Relaxed structures from a DFT study of the aqueous cleavage of the Hf-O bond of HfF3-OSi(OH)3 (a cluster model of a silicate of Hf) by water; 3 further explicit waters, hydrolysis

They can include metastable forms and fragments. Learned potentials proposed many of the starting structures.

The reactants' complex (3 F, 11 H, 1 Hf, 8 O and 1 Si atoms, singlet), relaxed in B3LYP-D4 in a continuum of water:
24
pbc="F F F"
O -3.389 -0.651 -1.19
Si -1.867 -0.745 -0.585
O -1.869 -1.507 0.893
O -1.092 -1.655 -1.704
O -1.168 0.673 -0.32
Hf 0.033 2.295 -0.183
F -1.115 3.366 1.027
F -0.58 3.196 -1.839
F 1.628 3.498 0.026
O 0.739 -1.36 1.751
O 0.928 1.274 1.614
O 1.548 -1.517 -0.871
O 1.493 1.076 -1.408
H -4.05 -0.147 -0.692
H -2.292 -2.378 0.949
H -0.124 -1.742 -1.554
H -0.222 -1.541 1.624
H 1.011 -1.833 2.552
H 0.888 0.278 1.723
H 1.775 1.575 1.977
H 2.306 -2.063 -1.129
H 1.453 -1.603 0.108
H 1.575 0.092 -1.236
H 2.392 1.419 -1.535

The products' complex (3 F, 11 H, 1 Hf, 8 O and 1 Si atoms, singlet), relaxed in B3LYP-D4 in a continuum of water:
24
pbc="F F F"
O 0.098 2.685 -0.277
Si -1.44 2.443 0.204
O -1.599 2.125 1.789
O -2.322 3.791 -0.051
O -1.974 1.159 -0.703
Hf 0.918 -1.123 1.3
F 1.605 0.663 0.616
F 0.32 -3 1.595
F 2.378 -1.248 2.633
O 1.16 -1.751 -2.614
O -0.423 -1.076 -0.506
O -0.528 -0.246 2.404
O 2.398 -1.985 -0.226
H 0.749 1.992 -0.019
H -1.213 1.253 2.09
H -2.339 4.184 -0.937
H 1.462 -1.067 -3.235
H 0.961 -2.529 -3.159
H -1.012 -0.288 -0.631
H 0 -1.275 -1.378
H -1.179 -0.743 2.921
H -2.897 0.879 -0.593
H 2.781 -2.86 -0.053
H 2.096 -1.982 -1.172

A reactant or product on its own (3 F, 1 H, 1 Hf and 1 O atoms, singlet), relaxed in B3LYP-D4 in a continuum of water:
6
pbc="F F F"
O -0.165 -1.368 0.602
Hf 0.097 0.334 -0.31
F 1.36 1.434 0.686
F 0.76 -0.103 -2.091
F -1.613 1.268 -0.397
H -0.439 -1.566 1.51
